Relaxed structures: Nb10Sn7

One point defect at a time was put into Nb10Sn7: Nb interstitial; O interstitial. The perfect cell has 34 atoms. Its lattice was held, and the atoms relaxed.

Nb10Sn7 (P-31m), relaxed in r2SCAN+rVV10:
{"group": "P-31m", "cell": {"a": 8.243, "c": 5.62}, "sites": [["Nb", "2c", "1/3", "2/3", 0], ["Nb", "2d", "1/3", "2/3", 0.5], ["Nb", "6k", 0, 0.2629, 0.2906], ["Sn", "1a", 0, 0, 0], ["Sn", "6k", 0, 0.3901, 0.7648]]}

A neutral Nb interstitial in Nb10Sn7 (P-31m), 34-atom cell, relaxed in r2SCAN:
{"group": "P-31m", "cell": {"a": 8.268, "c": 11.274}, "sites": [["Nb", "1b", 0, 0, 0.5], ["Nb", "2c", "1/3", "2/3", 0], ["Nb", "2d", "1/3", "2/3", 0.5], ["Nb", "4h", "1/3", "2/3", 0.2557], ["Nb", "6k", 0, 0.2459, 0.907], ["Nb", "6k", 0, 0.2941, 0.3783], ["Sn", "2e", 0, 0, 0.254], ["Sn", "6k", 0, 0.3702, 0.6287], ["Sn", "6k", 0, 0.4032, 0.1312]]}

A neutral Nb interstitial in Nb10Sn7 (P-31m), 34-atom cell, relaxed in PBEsol:
{"group": "P-31m", "cell": {"a": 8.207, "c": 11.181}, "sites": [["Nb", "1b", 0, 0, 0.5], ["Nb", "2c", "1/3", "2/3", 0], ["Nb", "2d", "1/3", "2/3", 0.5], ["Nb", "4h", "1/3", "2/3", 0.2553], ["Nb", "6k", 0, 0.2482, 0.9053], ["Nb", "6k", 0, 0.2948, 0.3801], ["Sn", "2e", 0, 0, 0.2543], ["Sn", "6k", 0, 0.3694, 0.6308], ["Sn", "6k", 0, 0.4014, 0.1314]]}

A neutral Nb interstitial in Nb10Sn7 (P-31m), 34-atom cell, relaxed in r2SCAN+rVV10:
{"group": "P-31m", "cell": {"a": 8.243, "c": 11.239}, "sites": [["Nb", "1b", 0, 0, 0.5], ["Nb", "2c", "1/3", "2/3", 0], ["Nb", "2d", "1/3", "2/3", 0.5], ["Nb", "4h", "1/3", "2/3", 0.2553], ["Nb", "6k", 0, 0.2472, 0.9059], ["Nb", "6k", 0, 0.2942, 0.3786], ["Sn", "2e", 0, 0, 0.2539], ["Sn", "6k", 0, 0.37, 0.6293], ["Sn", "6k", 0, 0.4025, 0.1311]]}

A neutral O interstitial in Nb10Sn7 (P-31m), 34-atom cell, relaxed in r2SCAN:
35
Lattice="8.2681 0 0 -4.134 7.1604 0 0 0 11.2743" pbc="T T T"
Nb 4.126 2.394 0.033
Nb -0.021 4.815 0.022
Sn -0.001 0.042 0.118
Sn 5.067 0.022 1.333
Sn -2.559 4.465 1.319
Sn 1.604 2.826 1.353
Nb 2.232 0.078 1.644
Nb -1.13 2.008 1.573
Nb 3.013 5.272 1.651
Nb 4.18 2.408 2.823
Nb -0.015 4.76 2.823
Nb 1.188 1.886 4.001
Nb 1.943 7.126 3.994
Nb -2.955 5.169 4.073
Sn -1.542 2.704 4.326
Sn 2.557 4.369 4.312
Sn -0.88 7.128 4.293
Sn -4.094 7.131 5.528
Nb 4.141 2.368 5.612
Nb 0.03 4.727 5.623
Sn 0.863 7.142 6.93
Sn 1.61 2.728 7.019
Sn 5.812 4.224 6.967
Nb 3.026 5.253 7.231
Nb -1.897 7.061 7.153
Nb 7.282 1.584 7.534
Nb 4.12 2.373 8.46
Nb 0.008 4.773 8.46
O 3.591 6.842 8.46
Nb 5.018 5.506 9.386
Nb 1.932 7.146 9.689
Nb 1.037 1.979 9.767
Sn 3.172 0.022 9.901
Sn 6.569 2.913 9.953
Sn 2.487 4.329 9.99

A neutral O interstitial in Nb10Sn7 (P-31m), 34-atom cell, relaxed in PBEsol:
35
Lattice="8.2072 0 0 -4.1036 7.1076 0 0 0 11.1807" pbc="T T T"
Nb 4.094 2.374 0.034
Nb -0.017 4.776 0.024
Sn -0.007 0.046 0.129
Sn 5.044 0.02 1.32
Sn 1.585 2.787 1.341
Sn -2.547 4.438 1.294
Nb 2.236 0.064 1.612
Nb -1.133 2.008 1.567
Nb 2.983 5.212 1.625
Nb 4.148 2.389 2.799
Nb -0.014 4.725 2.799
Nb 1.178 1.896 3.986
Nb -2.927 5.114 4.032
Nb 1.906 7.077 3.974
Sn -1.529 2.675 4.305
Sn 2.544 4.35 4.279
Sn -0.893 7.079 4.258
Sn -4.063 7.07 5.47
Nb 4.107 2.35 5.565
Nb 0.029 4.697 5.574
Sn 5.764 4.204 6.91
Sn 0.86 7.09 6.875
Sn 1.596 2.713 6.956
Nb -1.884 7.024 7.094
Nb 2.999 5.218 7.173
Nb 7.23 1.573 7.451
Nb 4.091 2.357 8.39
Nb 0.004 4.736 8.39
O 3.583 6.801 8.39
Nb 4.982 5.466 9.328
Nb 1.92 7.088 9.606
Nb 1.042 1.956 9.685
Sn 3.152 0.017 9.823
Sn 6.527 2.881 9.87
Sn 2.471 4.3 9.904

A neutral O interstitial in Nb10Sn7 (P-31m), 34-atom cell, relaxed in r2SCAN+rVV10:
35
Lattice="8.2432 0 0 -4.1216 7.1388 0 0 0 11.2394" pbc="T T T"
Nb 4.114 2.385 0.027
Nb -0.02 4.798 0.017
Sn -0.005 0.047 0.112
Sn 5.044 0.021 1.326
Sn 1.603 2.823 1.343
Sn -2.55 4.447 1.299
Nb -1.122 1.995 1.587
Nb 2.211 0.076 1.652
Nb 3.009 5.267 1.654
Nb 4.171 2.403 2.814
Nb -0.018 4.744 2.814
Nb 1.176 1.869 3.976
Nb -2.951 5.162 4.041
Nb 1.949 7.104 3.974
Sn -1.541 2.699 4.33
Sn 2.545 4.349 4.302
Sn -0.87 7.108 4.285
Sn -4.079 7.103 5.516
Nb 4.127 2.362 5.602
Nb 0.028 4.714 5.611
Sn 5.789 4.22 6.947
Sn 0.866 7.12 6.907
Sn 1.601 2.719 6.993
Nb -1.886 7.047 7.131
Nb 3.013 5.232 7.208
Nb 7.253 1.591 7.49
Nb 4.105 2.365 8.434
Nb 0.008 4.758 8.434
O 3.587 6.825 8.434
Nb 5.009 5.478 9.377
Nb 1.043 1.974 9.737
Nb 1.921 7.124 9.659
Sn 3.16 0.019 9.874
Sn 6.554 2.895 9.921
Sn 2.482 4.321 9.961
